Relaxed structures: P63/m Nb3Te4(10-10) on I-42d CuBSe2(101)

3 cells of Nb3Te4(10-10) on 4 of CuBSe2(101), with [1-210] along [010]; the film is strained by +0.4% and −1.9% in the plane and +0.5% along its normal. The learned potential PET-MAD placed the film on the substrate, for up to three pairs of terminations. DFT then relaxed up to 6 Å on each side of the interface, with the rest of the substrate held and the rest of the film rigid, and the same atoms of each slab alone.

The interface (32 B, 32 Cu, 36 Nb, 64 Se and 48 Te atoms), relaxed in r2SCAN+rVV10:
212
Lattice="-10.5466 0 0 0 -10.9908 0 0 0 50.4" pbc="T T F"
Se -6.628 -10.466 7.199
Se -1.355 -10.466 7.199
Se -9.264 -4.971 7.199
Se -3.991 -4.971 7.199
Se -6.82 -7.179 7.897
Se -1.547 -7.179 7.897
Se -9.457 -1.684 7.897
Se -4.183 -1.684 7.897
B -7.62 -8.999 8.082
B -2.347 -8.999 8.082
B -10.257 -3.503 8.082
B -4.984 -3.503 8.082
B -7.918 -5.579 8.617
B -2.644 -5.579 8.617
B -5.281 -0.084 8.617
B -0.008 -0.084 8.617
Se -9.309 -9.359 9.012
Se -4.036 -9.359 9.012
Se -6.673 -3.863 9.012
Se -1.399 -3.863 9.012
Cu -5.331 -7.52 9.745
Cu -0.058 -7.52 9.745
Cu -7.968 -2.025 9.745
Cu -2.695 -2.025 9.745
Se -8.979 -5.922 10.371
Se -3.705 -5.922 10.371
Se -6.342 -0.426 10.371
Se -1.069 -0.426 10.371
Cu -7.906 -9.701 10.904
Cu -2.633 -9.701 10.904
Cu -10.543 -4.206 10.904
Cu -5.27 -4.206 10.904
Se -6.594 -7.894 11.72
Se -1.321 -7.894 11.72
Se -9.231 -2.399 11.72
Se -3.957 -2.399 11.72
B -7.912 -6.333 12.095
B -2.639 -6.333 12.095
B -5.276 -0.838 12.095
B -0.002 -0.838 12.095
Se -9.472 -10.131 12.663
Se -4.198 -10.131 12.663
Se -6.835 -4.635 12.663
Se -1.562 -4.635 12.663
B -5.273 -8.44 13.242
B 0 -8.44 13.242
B -7.91 -2.945 13.242
B -2.637 -2.945 13.242
Se -9.228 -6.867 13.606
Se -3.955 -6.867 13.606
Se -6.592 -1.372 13.606
Se -1.318 -1.372 13.606
Cu -7.91 -10.556 14.398
Cu -2.637 -10.556 14.398
Cu -5.273 -5.06 14.398
Cu 0 -5.06 14.398
Se -6.348 -8.865 14.976
Se -1.075 -8.865 14.976
Se -8.985 -3.37 14.976
Se -3.712 -3.37 14.976
Cu -7.91 -7.175 15.555
Cu -2.637 -7.175 15.555
Cu -5.273 -1.68 15.555
Cu 0 -1.68 15.555
Se -9.228 -10.864 16.347
Se -3.955 -10.864 16.347
Se -6.592 -5.369 16.347
Se -1.318 -5.369 16.347
B -5.273 -9.291 16.711
B 0 -9.291 16.711
B -7.91 -3.795 16.711
B -2.637 -3.795 16.711
Se -9.472 -7.601 17.29
Se -4.198 -7.601 17.29
Se -6.835 -2.105 17.29
Se -1.562 -2.105 17.29
B -5.273 -5.91 17.868
B 0 -5.91 17.868
B -7.91 -0.415 17.868
B -2.637 -0.415 17.868
Se -6.592 -9.832 18.233
Se -1.318 -9.832 18.233
Se -9.228 -4.337 18.233
Se -3.955 -4.337 18.233
Cu -7.91 -8.025 19.025
Cu -2.637 -8.025 19.025
Cu -5.273 -2.53 19.025
Cu 0 -2.53 19.025
Se -6.363 -6.33 19.615
Se -1.069 -6.338 19.601
Se -8.982 -0.849 19.611
Se -3.729 -0.825 19.585
Cu -10.52 -10.147 20.149
Cu -5.355 -10.189 20.248
Cu -7.947 -4.654 20.225
Cu -2.707 -4.719 20.193
Se -3.979 -8.364 20.896
Se -1.381 -2.89 20.86
Se -9.23 -8.334 20.968
Se -6.62 -2.836 20.976
B -10.524 -6.755 21.328
B -2.627 -1.276 21.275
B -5.304 -6.805 21.359
B -7.952 -1.292 21.381
Se -1.485 -10.614 21.881
Se -6.894 -10.608 22.011
Se -9.521 -5.062 21.967
Se -4.225 -5.12 21.952
B -2.574 -8.91 22.307
B -0.174 -3.413 22.43
B -5.342 -3.385 22.521
B -8.079 -8.961 22.575
Se -1.345 -7.261 22.792
Se -3.864 -1.876 22.821
Se -6.629 -7.349 22.913
Se -9.493 -1.768 22.866
Cu -4.956 -10.877 23.313
Cu -7.679 -5.261 23.357
Cu -2.91 -5.581 23.89
Se -3.434 -9.224 24.102
Se -1.268 -3.8 24.158
Cu -8.02 -2.801 24.176
Cu -0.334 -0.035 24.177
Se -8.895 -9.449 24.362
Cu -4.753 -7.266 24.391
Se -6.08 -3.84 24.372
Cu -0.013 -7.849 24.664
Cu -2.667 -0.614 24.806
Nb -1.539 -9.51 26.13
Nb -1.157 -5.653 26.111
Nb -1.141 -2.204 26.235
Te -3.927 -5.869 26.386
Te -3.933 -2.136 26.584
Te -4.217 -9.448 27.009
Te -10.306 -7.632 27.369
Te -10.263 -0.236 27.534
Te -10.156 -3.988 27.688
Nb -2.443 -4.013 27.993
Nb -2.502 -7.605 28.069
Nb -2.476 -0.275 28.058
Te -5.005 -7.579 29.712
Te -4.979 -3.966 29.681
Te -5.014 -0.316 29.718
Te -8.186 -9.461 30.239
Te -1.794 -9.453 30.211
Te -8.171 -5.816 30.244
Te -1.784 -5.81 30.201
Te -1.79 -2.165 30.199
Te -8.189 -2.126 30.246
Nb -10.207 -0.295 30.735
Nb -10.186 -7.634 30.763
Nb -10.181 -3.988 30.751
Nb -5.581 -9.447 31.703
Nb -5.581 -5.784 31.703
Nb -5.581 -2.12 31.703
Nb -3.286 -7.645 31.899
Nb -3.286 -3.982 31.899
Nb -3.286 -0.318 31.899
Nb -9.203 -9.473 32.853
Nb -9.203 -5.809 32.853
Nb -9.203 -2.145 32.853
Te -0.682 -7.656 33.337
Te -0.682 -3.992 33.337
Te -0.682 -0.329 33.337
Te -7.051 -7.63 33.386
Te -7.051 -3.966 33.386
Te -7.051 -0.302 33.386
Te -3.87 -9.494 33.918
Te -3.87 -5.83 33.918
Te -3.87 -2.166 33.918
Nb -6.406 -9.472 35.544
Nb -6.406 -5.808 35.544
Nb -6.406 -2.144 35.544
Te -9.175 -9.447 35.884
Te -9.175 -5.784 35.884
Te -9.175 -2.12 35.884
Te -4.965 -7.641 37.077
Te -4.965 -3.978 37.077
Te -4.965 -0.314 37.077
Nb -7.731 -7.622 37.415
Nb -7.731 -3.958 37.415
Nb -7.731 -0.295 37.415
Te -10.171 -7.629 39.155
Te -10.171 -3.966 39.155
Te -10.171 -0.302 39.155
Te -2.787 -9.463 39.436
Te -2.787 -5.8 39.436
Te -2.787 -2.136 39.436
Te -7.003 -9.46 39.569
Te -7.003 -5.796 39.569
Te -7.003 -2.133 39.569
Nb -4.841 -7.631 40.03
Nb -4.841 -3.967 40.03
Nb -4.841 -0.304 40.03
Nb -0.281 -9.462 41.152
Nb -0.281 -5.798 41.152
Nb -0.281 -2.135 41.152
Nb -8.394 -7.626 41.289
Nb -8.394 -3.963 41.289
Nb -8.394 -0.299 41.289
Nb -3.7 -9.462 41.992
Nb -3.7 -5.798 41.992
Nb -3.7 -2.135 41.992
Te -5.669 -7.63 42.736
Te -5.669 -3.967 42.736
Te -5.669 -0.303 42.736
Te -1.719 -7.629 42.938
Te -1.719 -3.965 42.938
Te -1.719 -0.301 42.938
Te -9.031 -9.459 43.253
Te -9.031 -5.795 43.253
Te -9.031 -2.132 43.253

The strained slab of P63/m Nb3Te4(10-10) alone (36 Nb and 48 Te atoms), relaxed in r2SCAN+rVV10:
84
Lattice="-10.5466 0 0 0 -10.9908 0 0 0 30.24" pbc="T T F"
Te -3.985 -9.467 6.672
Nb -1.306 -9.469 6.65
Te -3.985 -5.803 6.672
Nb -1.306 -5.805 6.65
Te -3.985 -2.14 6.672
Nb -1.306 -2.142 6.65
Te -10.279 -7.637 7.976
Te -10.279 -3.973 7.976
Te -10.279 -0.31 7.976
Nb -2.56 -7.636 8.288
Nb -2.56 -3.973 8.288
Nb -2.56 -0.309 8.288
Te -5.038 -7.622 9.994
Te -5.038 -3.958 9.994
Te -5.038 -0.295 9.994
Te -1.852 -9.473 10.517
Te -1.852 -5.809 10.517
Te -1.852 -2.146 10.517
Te -8.219 -9.466 10.561
Te -8.219 -5.803 10.561
Te -8.219 -2.139 10.561
Nb -10.235 -7.637 11.056
Nb -10.235 -3.974 11.056
Nb -10.235 -0.31 11.056
Nb -5.624 -9.45 12.007
Nb -5.624 -5.786 12.007
Nb -5.624 -2.123 12.007
Nb -3.33 -7.647 12.203
Nb -3.33 -3.984 12.203
Nb -3.33 -0.32 12.203
Nb -9.246 -9.475 13.157
Nb -9.246 -5.811 13.157
Nb -9.246 -2.148 13.157
Te -0.725 -7.658 13.641
Te -0.725 -3.995 13.641
Te -0.725 -0.331 13.641
Te -7.094 -7.632 13.69
Te -7.094 -3.969 13.69
Te -7.094 -0.305 13.69
Te -3.913 -9.496 14.222
Te -3.913 -5.832 14.222
Te -3.913 -2.169 14.222
Nb -6.449 -9.474 15.848
Nb -6.449 -5.81 15.848
Nb -6.449 -2.147 15.848
Te -9.218 -9.45 16.188
Te -9.218 -5.786 16.188
Te -9.218 -2.122 16.188
Te -5.008 -7.643 17.381
Te -5.008 -3.98 17.381
Te -5.008 -0.316 17.381
Nb -7.774 -7.624 17.719
Nb -7.774 -3.961 17.719
Nb -7.774 -0.297 17.719
Te -10.214 -7.632 19.459
Te -10.214 -3.968 19.459
Te -10.214 -0.305 19.459
Te -2.83 -9.466 19.74
Te -2.83 -5.802 19.74
Te -2.83 -2.138 19.74
Te -7.046 -9.463 19.873
Te -7.046 -5.799 19.873
Te -7.046 -2.135 19.873
Nb -4.885 -7.633 20.334
Nb -4.885 -3.97 20.334
Nb -4.885 -0.306 20.334
Nb -0.324 -9.464 21.456
Nb -0.324 -5.801 21.456
Nb -0.324 -2.137 21.456
Nb -8.437 -7.629 21.593
Nb -8.437 -3.965 21.593
Nb -8.437 -0.301 21.593
Nb -3.743 -9.464 22.296
Nb -3.743 -5.801 22.296
Nb -3.743 -2.137 22.296
Te -5.712 -7.633 23.04
Te -5.712 -3.969 23.04
Te -5.712 -0.305 23.04
Te -1.762 -7.631 23.242
Te -1.762 -3.967 23.242
Te -1.762 -0.304 23.242
Te -9.074 -9.461 23.557
Te -9.074 -5.798 23.557
Te -9.074 -2.134 23.557

The interface (32 B, 32 Cu, 36 Nb, 64 Se and 48 Te atoms), relaxed in r2SCAN+rVV10:
212
Lattice="-10.5466 0 0 0 -10.9908 0 0 0 50.4" pbc="T T F"
Se -8.588 -8.335 7.169
Se -3.314 -8.335 7.169
Se -5.951 -2.84 7.169
Se -0.678 -2.84 7.169
Cu -10.464 -9.468 7.439
Cu -5.19 -9.468 7.439
Cu -7.827 -3.973 7.439
Cu -2.554 -3.973 7.439
Cu -10.296 -7.067 8.221
Cu -5.023 -7.067 8.221
Cu -7.66 -1.572 8.221
Cu -2.386 -1.572 8.221
Se -6.666 -10.48 8.771
Se -1.393 -10.48 8.771
Se -9.303 -4.985 8.771
Se -4.029 -4.985 8.771
B -7.97 -8.834 9.069
B -2.696 -8.834 9.069
B -5.333 -3.339 9.069
B -0.06 -3.339 9.069
Se -6.838 -7.171 9.698
Se -1.565 -7.171 9.698
Se -9.474 -1.675 9.698
Se -4.201 -1.675 9.698
B -10.544 -10.966 10.267
B -5.271 -10.966 10.267
B -7.907 -5.471 10.267
B -2.634 -5.471 10.267
Se -9.243 -9.391 10.634
Se -3.97 -9.391 10.634
Se -6.607 -3.896 10.634
Se -1.334 -3.896 10.634
Cu -5.276 -7.581 11.424
Cu -0.003 -7.581 11.424
Cu -7.912 -2.085 11.424
Cu -2.639 -2.085 11.424
Se -8.985 -5.902 11.999
Se -3.711 -5.902 11.999
Se -6.348 -0.406 11.999
Se -1.075 -0.406 11.999
Cu -7.91 -9.706 12.573
Cu -2.637 -9.706 12.573
Cu -5.273 -4.21 12.573
Cu 0 -4.21 12.573
Se -6.592 -7.899 13.365
Se -1.318 -7.899 13.365
Se -9.228 -2.403 13.365
Se -3.955 -2.403 13.365
B -7.91 -6.325 13.73
B -2.637 -6.325 13.73
B -5.273 -0.83 13.73
B 0 -0.83 13.73
Se -9.472 -10.131 14.309
Se -4.198 -10.131 14.309
Se -6.835 -4.635 14.309
Se -1.562 -4.635 14.309
B -5.273 -8.44 14.887
B 0 -8.44 14.887
B -7.91 -2.945 14.887
B -2.637 -2.945 14.887
Se -9.228 -6.867 15.252
Se -3.955 -6.867 15.252
Se -6.592 -1.372 15.252
Se -1.318 -1.372 15.252
Cu -7.91 -10.556 16.043
Cu -2.637 -10.556 16.043
Cu -5.273 -5.06 16.043
Cu 0 -5.06 16.043
Se -6.348 -8.865 16.622
Se -1.075 -8.865 16.622
Se -8.985 -3.37 16.622
Se -3.712 -3.37 16.622
Cu -7.91 -7.175 17.2
Cu -2.637 -7.175 17.2
Cu -5.273 -1.68 17.2
Cu 0 -1.68 17.2
Se -9.228 -10.864 17.992
Se -3.955 -10.864 17.992
Se -6.592 -5.369 17.992
Se -1.318 -5.369 17.992
B -5.273 -9.291 18.357
B 0 -9.291 18.357
B -7.91 -3.795 18.357
B -2.637 -3.795 18.357
Se -9.472 -7.601 18.935
Se -4.198 -7.601 18.935
Se -6.835 -2.105 18.935
Se -1.562 -2.105 18.935
B -5.289 -5.916 19.505
B -0.008 -5.905 19.492
B -7.922 -0.402 19.516
B -2.638 -0.406 19.488
Se -6.582 -9.854 19.91
Se -1.341 -9.825 19.878
Se -9.254 -4.344 19.877
Se -3.951 -4.346 19.884
Cu -7.955 -8.073 20.703
Cu -2.656 -8.025 20.724
Cu -0.006 -2.533 20.672
Cu -5.315 -2.596 20.813
Se -6.367 -6.388 21.208
Se -1.053 -6.316 21.213
Se -9.064 -0.773 21.215
Se -3.675 -0.822 21.204
Cu -8.065 -4.841 21.848
Cu -2.604 -4.651 21.847
Cu -5.297 -10.186 21.922
Cu -0.2 -10.211 21.924
Se -6.913 -2.919 22.505
Se -9.356 -8.412 22.597
Se -1.294 -2.836 22.62
Se -3.946 -8.396 22.67
B -5.275 -6.772 22.93
B -10.484 -6.687 22.921
B -8.02 -1.129 22.929
B -2.647 -1.318 22.953
B -5.08 -3.285 23.054
B -7.649 -8.74 23.516
Se -4.273 -5.066 23.484
Se -6.879 -10.568 23.701
Se -1.56 -10.643 23.835
Se -9.507 -5.099 23.801
Se -4.231 -1.84 24.076
B -2.618 -8.778 24.268
Se -1.374 -7.063 24.331
B -0.096 -3.288 24.265
Se -6.651 -7.276 24.385
Se -9.092 -1.943 24.523
Nb -0.524 -5.039 26.127
Nb -0.569 -1.427 26.209
Nb -0.605 -8.767 26.259
Te -3.431 -8.799 26.472
Te -3.221 -5.063 26.707
Te -3.245 -1.432 26.899
Te -9.557 -10.584 27.59
Te -9.572 -6.91 27.553
Te -9.534 -3.256 27.644
Nb -1.783 -10.478 28.118
Nb -1.807 -7.025 28.074
Nb -1.72 -3.284 28.146
Te -4.303 -10.581 29.712
Te -4.297 -6.964 29.701
Te -4.309 -3.291 29.718
Te -1.091 -5.135 30.233
Te -1.091 -1.406 30.242
Te -7.471 -8.764 30.256
Te -1.09 -8.742 30.252
Te -7.478 -5.097 30.261
Te -7.486 -1.438 30.264
Nb -9.503 -3.272 30.739
Nb -9.487 -10.582 30.757
Nb -9.477 -6.935 30.763
Nb -4.887 -8.781 31.714
Nb -4.887 -5.117 31.714
Nb -4.887 -1.454 31.714
Nb -2.593 -10.583 31.91
Nb -2.593 -6.919 31.91
Nb -2.593 -3.256 31.91
Nb -8.509 -8.756 32.864
Nb -8.509 -5.092 32.864
Nb -8.509 -1.428 32.864
Te -10.535 -10.572 33.348
Te -10.535 -6.909 33.348
Te -10.535 -3.245 33.348
Te -6.357 -10.598 33.398
Te -6.357 -6.935 33.398
Te -6.357 -3.271 33.398
Te -3.176 -8.735 33.93
Te -3.176 -5.071 33.93
Te -3.176 -1.407 33.93
Nb -5.712 -8.757 35.555
Nb -5.712 -5.093 35.555
Nb -5.712 -1.429 35.555
Te -8.481 -8.781 35.896
Te -8.481 -5.117 35.896
Te -8.481 -1.454 35.896
Te -4.271 -10.587 37.088
Te -4.271 -6.923 37.088
Te -4.271 -3.26 37.088
Nb -7.037 -10.606 37.426
Nb -7.037 -6.943 37.426
Nb -7.037 -3.279 37.426
Te -9.477 -10.599 39.167
Te -9.477 -6.935 39.167
Te -9.477 -3.271 39.167
Te -2.093 -8.765 39.447
Te -2.093 -5.101 39.447
Te -2.093 -1.438 39.447
Te -6.309 -8.768 39.58
Te -6.309 -5.104 39.58
Te -6.309 -1.441 39.58
Nb -4.148 -10.597 40.041
Nb -4.148 -6.934 40.041
Nb -4.148 -3.27 40.041
Nb -10.134 -8.766 41.163
Nb -10.134 -5.103 41.163
Nb -10.134 -1.439 41.163
Nb -7.7 -10.602 41.3
Nb -7.7 -6.938 41.3
Nb -7.7 -3.275 41.3
Nb -3.006 -8.766 42.003
Nb -3.006 -5.102 42.003
Nb -3.006 -1.439 42.003
Te -4.975 -10.598 42.747
Te -4.975 -6.934 42.747
Te -4.975 -3.271 42.747
Te -1.025 -10.6 42.949
Te -1.025 -6.936 42.949
Te -1.025 -3.272 42.949
Te -8.337 -8.769 43.265
Te -8.337 -5.105 43.265
Te -8.337 -1.442 43.265

The interface (32 B, 32 Cu, 36 Nb, 64 Se and 48 Te atoms), relaxed in r2SCAN+rVV10:
212
Lattice="-10.5466 0 0 0 -10.9908 0 0 0 50.4" pbc="T T F"
Se -6.628 -10.466 6.957
Se -1.355 -10.466 6.957
Se -9.264 -4.971 6.957
Se -3.991 -4.971 6.957
Se -6.82 -7.179 7.655
Se -1.547 -7.179 7.655
Se -9.457 -1.684 7.655
Se -4.183 -1.684 7.655
B -7.62 -8.999 7.84
B -2.347 -8.999 7.84
B -10.257 -3.503 7.84
B -4.984 -3.503 7.84
B -7.918 -5.579 8.375
B -2.644 -5.579 8.375
B -5.281 -0.084 8.375
B -0.008 -0.084 8.375
Se -9.309 -9.359 8.77
Se -4.036 -9.359 8.77
Se -6.673 -3.863 8.77
Se -1.399 -3.863 8.77
Cu -5.331 -7.52 9.502
Cu -0.058 -7.52 9.502
Cu -7.968 -2.025 9.502
Cu -2.695 -2.025 9.502
Se -8.979 -5.922 10.129
Se -3.705 -5.922 10.129
Se -6.342 -0.426 10.129
Se -1.069 -0.426 10.129
Cu -7.906 -9.701 10.662
Cu -2.633 -9.701 10.662
Cu -10.543 -4.206 10.662
Cu -5.27 -4.206 10.662
Se -6.594 -7.894 11.478
Se -1.321 -7.894 11.478
Se -9.231 -2.399 11.478
Se -3.957 -2.399 11.478
B -7.912 -6.333 11.853
B -2.639 -6.333 11.853
B -5.276 -0.838 11.853
B -0.002 -0.838 11.853
Se -9.472 -10.131 12.421
Se -4.198 -10.131 12.421
Se -6.835 -4.635 12.421
Se -1.562 -4.635 12.421
B -5.273 -8.44 12.999
B 0 -8.44 12.999
B -7.91 -2.945 12.999
B -2.637 -2.945 12.999
Se -9.228 -6.867 13.364
Se -3.955 -6.867 13.364
Se -6.592 -1.372 13.364
Se -1.318 -1.372 13.364
Cu -7.91 -10.556 14.156
Cu -2.637 -10.556 14.156
Cu -5.273 -5.06 14.156
Cu 0 -5.06 14.156
Se -6.348 -8.865 14.735
Se -1.075 -8.865 14.735
Se -8.985 -3.37 14.735
Se -3.712 -3.37 14.735
Cu -7.91 -7.175 15.313
Cu -2.637 -7.175 15.313
Cu -5.273 -1.68 15.313
Cu 0 -1.68 15.313
Se -9.228 -10.864 16.105
Se -3.955 -10.864 16.105
Se -6.592 -5.369 16.105
Se -1.318 -5.369 16.105
B -5.273 -9.291 16.47
B 0 -9.291 16.47
B -7.91 -3.795 16.47
B -2.637 -3.795 16.47
Se -9.472 -7.601 17.048
Se -4.198 -7.601 17.048
Se -6.835 -2.105 17.048
Se -1.562 -2.105 17.048
B -5.273 -5.91 17.626
B 0 -5.91 17.626
B -7.91 -0.415 17.626
B -2.637 -0.415 17.626
Se -6.592 -9.832 17.991
Se -1.318 -9.832 17.991
Se -9.228 -4.337 17.991
Se -3.955 -4.337 17.991
Cu -7.91 -8.025 18.783
Cu -2.637 -8.025 18.783
Cu -5.273 -2.53 18.783
Cu 0 -2.53 18.783
Se -6.363 -6.338 19.364
Se -1.082 -6.326 19.362
Se -8.998 -0.845 19.369
Se -3.713 -0.841 19.363
Cu -5.276 -10.16 19.94
Cu -2.653 -4.656 19.949
Cu -0.039 -10.176 19.964
Cu -7.955 -4.677 19.98
Se -9.265 -8.339 20.649
Se -3.969 -8.328 20.697
Se -6.617 -2.848 20.695
Se -1.34 -2.832 20.688
B -5.281 -6.774 21.104
B -0.003 -6.783 21.092
B -7.922 -1.305 21.107
B -2.636 -1.276 21.108
Se -6.852 -10.588 21.634
Se -4.243 -5.063 21.639
Se -1.593 -10.576 21.697
Se -9.511 -5.09 21.721
B -7.965 -8.864 22.14
B -5.345 -3.358 22.232
B -2.734 -8.891 22.252
B -0.119 -3.385 22.252
Se -6.617 -7.337 22.611
Se -1.344 -7.329 22.613
Se -3.992 -1.785 22.617
Se -9.255 -1.868 22.654
Cu -10.333 -10.818 23.111
Cu -5.098 -10.728 23.143
Cu -2.478 -5.329 23.053
Cu -7.699 -5.286 23.184
Se -8.702 -9.369 23.93
Se -0.982 -3.869 24.022
Se -3.487 -9.308 24.087
Se -6.037 -3.857 24.059
Cu -10.318 -7.774 24.268
Cu -8.094 -2.886 24.446
Cu -5.643 -8.537 24.453
Cu -2.651 -2.348 24.477
Te -9.807 -10.741 26.622
Te -9.804 -6.972 26.614
Te -9.567 -3.289 26.577
Te -6.489 -8.826 26.905
Te -6.535 -1.473 26.902
Te -6.56 -5.218 27.042
Te -2.56 -1.522 26.987
Te -2.555 -5.163 27.108
Te -2.498 -8.838 27.235
Nb -4.502 -10.669 27.802
Nb -4.505 -7.014 27.833
Nb -4.557 -3.347 27.793
Nb -10.414 -5.068 28.535
Nb -10.406 -8.876 28.563
Nb -10.412 -1.567 28.594
Nb -7.961 -10.669 28.679
Nb -7.969 -7.072 28.693
Nb -7.916 -3.289 28.753
Nb -3.446 -5.186 29.809
Nb -3.444 -1.511 29.76
Nb -3.435 -8.825 29.861
Te -1.273 -10.689 30.276
Te -1.247 -6.985 30.264
Te -1.283 -3.346 30.275
Te -5.481 -10.67 30.36
Te -5.494 -7.006 30.394
Te -5.465 -3.332 30.386
Te -8.648 -8.857 30.705
Te -8.655 -5.179 30.675
Te -8.642 -1.49 30.726
Nb -0.524 -8.846 32.432
Nb -0.524 -5.182 32.432
Nb -0.524 -1.518 32.432
Te -3.293 -8.821 32.773
Te -3.293 -5.158 32.773
Te -3.293 -1.494 32.773
Te -9.63 -10.679 33.965
Te -9.63 -7.015 33.965
Te -9.63 -3.351 33.965
Nb -1.849 -10.659 34.303
Nb -1.849 -6.996 34.303
Nb -1.849 -3.332 34.303
Te -4.385 -10.634 35.932
Te -4.385 -6.971 35.932
Te -4.385 -3.307 35.932
Te -7.576 -8.81 36.518
Te -1.209 -8.835 36.464
Te -1.209 -5.171 36.464
Te -7.576 -5.146 36.518
Te -7.576 -1.482 36.518
Te -1.209 -1.508 36.464
Nb -9.604 -10.653 37.003
Nb -9.604 -6.989 37.003
Nb -9.604 -3.326 37.003
Nb -4.972 -8.822 37.952
Nb -4.972 -5.158 37.952
Nb -4.972 -1.494 37.952
Nb -2.678 -10.683 38.148
Nb -2.678 -7.019 38.148
Nb -2.678 -3.355 38.148
Nb -8.599 -8.83 39.106
Nb -8.599 -5.166 39.106
Nb -8.599 -1.503 39.106
Te -6.443 -10.66 39.634
Te -0.072 -10.664 39.604
Te -6.443 -6.997 39.634
Te -0.072 -7 39.604
Te -6.443 -3.333 39.634
Te -0.072 -3.336 39.604
Te -3.26 -8.845 40.161
Te -3.26 -5.181 40.161
Te -3.26 -1.518 40.161
Nb -5.8 -8.835 41.825
Nb -5.8 -5.171 41.825
Nb -5.8 -1.508 41.825
Te -8.642 -8.835 42.194
Te -8.642 -5.171 42.194
Te -8.642 -1.508 42.194
Te -4.325 -10.666 43.437
Te -4.325 -7.003 43.437
Te -4.325 -3.339 43.437
Nb -6.999 -10.668 43.471
Nb -6.999 -7.004 43.471
Nb -6.999 -3.341 43.471

The strained slab of P63/m Nb3Te4(10-10) alone (36 Nb and 48 Te atoms), relaxed in r2SCAN+rVV10:
84
Lattice="-10.5466 0 0 0 -10.9908 0 0 0 30.24" pbc="T T F"
Te -9.745 -10.667 6.641
Te -9.746 -7.004 6.642
Te -9.745 -3.339 6.642
Te -6.546 -8.835 7.021
Te -6.547 -5.171 7.022
Te -6.547 -1.507 7.021
Te -2.577 -8.834 7.223
Te -2.577 -5.171 7.223
Te -2.577 -1.507 7.223
Nb -4.557 -10.666 7.931
Nb -4.557 -7.002 7.931
Nb -4.557 -3.339 7.931
Nb -10.419 -8.836 8.627
Nb -10.42 -5.171 8.627
Nb -10.42 -1.508 8.627
Nb -7.977 -10.666 8.77
Nb -7.976 -7.005 8.77
Nb -7.977 -3.338 8.77
Nb -3.46 -8.833 9.921
Nb -3.461 -5.169 9.921
Nb -3.461 -1.506 9.921
Te -1.275 -10.666 10.352
Te -1.275 -7.002 10.352
Te -1.275 -3.339 10.352
Te -5.503 -10.664 10.5
Te -5.503 -7 10.5
Te -5.503 -3.337 10.5
Te -8.658 -8.836 10.772
Te -8.658 -5.173 10.771
Te -8.658 -1.509 10.772
Nb -0.525 -8.841 12.519
Nb -0.525 -5.178 12.519
Nb -0.525 -1.514 12.519
Te -3.294 -8.817 12.86
Te -3.294 -5.153 12.86
Te -3.294 -1.49 12.86
Te -9.631 -10.674 14.053
Te -9.631 -7.011 14.053
Te -9.631 -3.347 14.053
Nb -1.85 -10.655 14.39
Nb -1.85 -6.991 14.39
Nb -1.85 -3.328 14.39
Te -4.386 -10.63 16.019
Te -4.386 -6.967 16.019
Te -4.386 -3.303 16.019
Te -7.577 -8.806 16.605
Te -1.21 -8.831 16.551
Te -1.21 -5.167 16.551
Te -7.577 -5.142 16.605
Te -7.577 -1.478 16.605
Te -1.21 -1.503 16.551
Nb -9.605 -10.649 17.09
Nb -9.605 -6.985 17.09
Nb -9.605 -3.322 17.09
Nb -4.973 -8.817 18.039
Nb -4.973 -5.154 18.039
Nb -4.973 -1.49 18.039
Nb -2.678 -10.678 18.235
Nb -2.678 -7.015 18.235
Nb -2.678 -3.351 18.235
Nb -8.6 -8.826 19.193
Nb -8.6 -5.162 19.193
Nb -8.6 -1.498 19.193
Te -6.444 -10.656 19.721
Te -0.073 -10.659 19.691
Te -6.444 -6.992 19.721
Te -0.073 -6.996 19.691
Te -6.444 -3.329 19.721
Te -0.073 -3.332 19.691
Te -3.261 -8.841 20.248
Te -3.261 -5.177 20.248
Te -3.261 -1.513 20.248
Nb -5.801 -8.831 21.913
Nb -5.801 -5.167 21.913
Nb -5.801 -1.503 21.913
Te -8.643 -8.831 22.282
Te -8.643 -5.167 22.282
Te -8.643 -1.503 22.282
Te -4.326 -10.662 23.524
Te -4.326 -6.998 23.524
Te -4.326 -3.335 23.524
Nb -7 -10.664 23.558
Nb -7 -7 23.558
Nb -7 -3.336 23.558
